Relaxed structures: LaScO3/CaZr0.75Ti0.25O3 on CaZr0.75Ti0.25O3(001)

Each layer is strained to the substrate's lattice, and an alloy is one ordered cell. In a superlattice, the layers' middles were held while the interfaces relaxed.

Bulk LaScO3, strained in its (001) plane, started from a⁻a⁻c⁺ tilts (LaScO3), relaxed in r2SCAN:
{"group": "Pnma", "cell": {"a": 5.604, "b": 8.259, "c": 5.604}, "sites": [["La", "4c", 0.0378, 0.75, 0.4891], ["O", "4c", 0.0251, 0.25, 0.0928], ["O", "8d", 0.2028, 0.0515, 0.7034], ["Sc", "4a", 0, 0, 0]]}

Bulk LaScO3, strained in its (001) plane, started from a⁻a⁻c⁻ tilts (LaScO3), relaxed in r2SCAN:
{"group": "C2/c", "cell": {"a": 9.877, "b": 5.604, "c": 5.604, "beta": 123.49}, "sites": [["La", "4e", 0, 0.2526, 0.75], ["O", "4e", 0, 0.3244, 0.25], ["O", "8f", 0.2135, 0.0576, 0.1565], ["Sc", "4d", 0.25, 0.25, 0.5]]}

A superlattice of the two layers (11 Ca, 13 La, 72 O, 13 Sc, 3 Ti and 8 Zr atoms), relaxed in r2SCAN:
120
Lattice="5.604 0 0 0 5.604 0 0.0425 0.1682 48.6566" pbc="T T T"
Zr 5.58 5.582 0.043
Sc 2.811 2.776 0.066
O 3.855 1.017 0.365
O 4.549 3.833 0.381
O 0.583 0.235 1.99
Ca 5.56 2.602 2.067
O 2.273 3.004 2.093
Ca 2.854 5.346 2.067
O 3.932 1.242 3.571
O 4.401 3.972 3.567
Ti 2.797 2.837 3.949
Zr 5.606 0.037 3.98
O 1.219 1.715 4.364
O 1.691 4.445 4.357
Ca 2.757 0.324 5.885
O 3.352 2.667 5.881
Ca 0.061 3.087 5.891
O 5.032 5.443 5.944
O 1.101 1.777 7.48
O 1.734 4.576 7.496
Zr 0.015 0.061 7.933
Zr 2.817 2.863 7.933
O 3.901 1.15 8.369
O 4.534 3.949 8.385
O 0.598 0.288 9.924
Ca 5.567 2.642 9.982
O 2.285 3.059 9.992
Ca 2.874 5.412 9.987
O 3.944 1.298 11.512
O 4.41 4.021 11.505
Zr 0.023 0.092 11.899
Ti 2.825 2.894 11.899
O 1.24 1.766 12.293
O 1.706 4.49 12.286
Ca 2.776 0.375 13.811
O 3.365 2.729 13.806
Ca 0.083 3.146 13.816
O 5.053 5.5 13.874
O 1.116 1.841 15.413
O 1.756 4.646 15.444
Zr 0.031 0.126 15.867
Zr 2.832 2.924 15.871
O 3.921 1.217 16.312
O 4.551 4.015 16.323
O 0.611 0.363 17.865
Ca 5.585 2.709 17.919
O 2.294 3.112 17.926
Ca 2.884 5.467 17.91
O 4.402 4.101 19.421
O 3.942 1.346 19.479
Zr 0.03 0.142 19.838
Ti 2.851 2.954 19.85
O 1.716 4.555 20.209
O 1.255 1.824 20.273
O 3.371 2.856 21.729
O 5.152 5.559 21.833
La 2.79 0.39 21.912
Ca 0.117 3.184 21.924
O 1.192 1.822 23.427
O 1.729 4.647 23.503
Sc 0.058 0.159 23.884
Sc 2.836 2.971 23.86
O 3.964 1.282 24.239
O 4.501 4.103 24.314
O 0.557 0.313 25.94
La 5.589 2.761 25.924
O 2.332 3.093 25.93
La 2.909 5.551 25.93
O 3.986 1.3 27.575
O 4.511 4.102 27.574
Sc 0.043 0.167 28.003
Sc 2.848 2.965 28
O 1.188 1.828 28.437
O 1.707 4.631 28.424
La 2.782 0.378 30.067
O 3.366 2.828 30.071
La 0.106 3.181 30.068
O 5.127 5.629 30.071
O 1.182 1.833 31.713
O 1.705 4.635 31.713
Sc 0.043 0.168 32.139
Sc 2.845 2.97 32.139
O 3.984 1.305 32.564
O 4.507 4.107 32.564
O 0.563 0.309 34.203
La 5.585 2.758 34.203
O 2.324 3.111 34.203
La 2.906 5.56 34.203
O 3.984 1.305 35.843
O 4.507 4.107 35.843
Sc 0.043 0.168 36.268
Sc 2.845 2.97 36.268
O 1.182 1.833 36.694
O 1.705 4.635 36.694
La 2.783 0.38 38.333
O 3.365 2.829 38.333
La 0.104 3.182 38.333
O 5.126 5.631 38.333
O 1.181 1.833 39.975
O 1.706 4.634 39.972
Sc 0.042 0.166 40.392
Sc 2.846 2.968 40.396
O 3.984 1.301 40.822
O 4.508 4.104 40.822
O 0.562 0.301 42.456
La 5.59 2.754 42.456
O 2.328 3.107 42.459
La 2.907 5.554 42.459
O 3.991 1.299 44.098
O 4.509 4.099 44.102
Sc 0.047 0.157 44.506
Sc 2.848 2.964 44.531
O 1.192 1.813 44.934
O 1.698 4.62 44.939
La 2.775 0.383 46.581
O 3.368 2.815 46.593
La 0.099 3.16 46.566
O 5.135 5.633 46.595
O 1.196 1.782 48.157
O 1.684 4.581 48.179
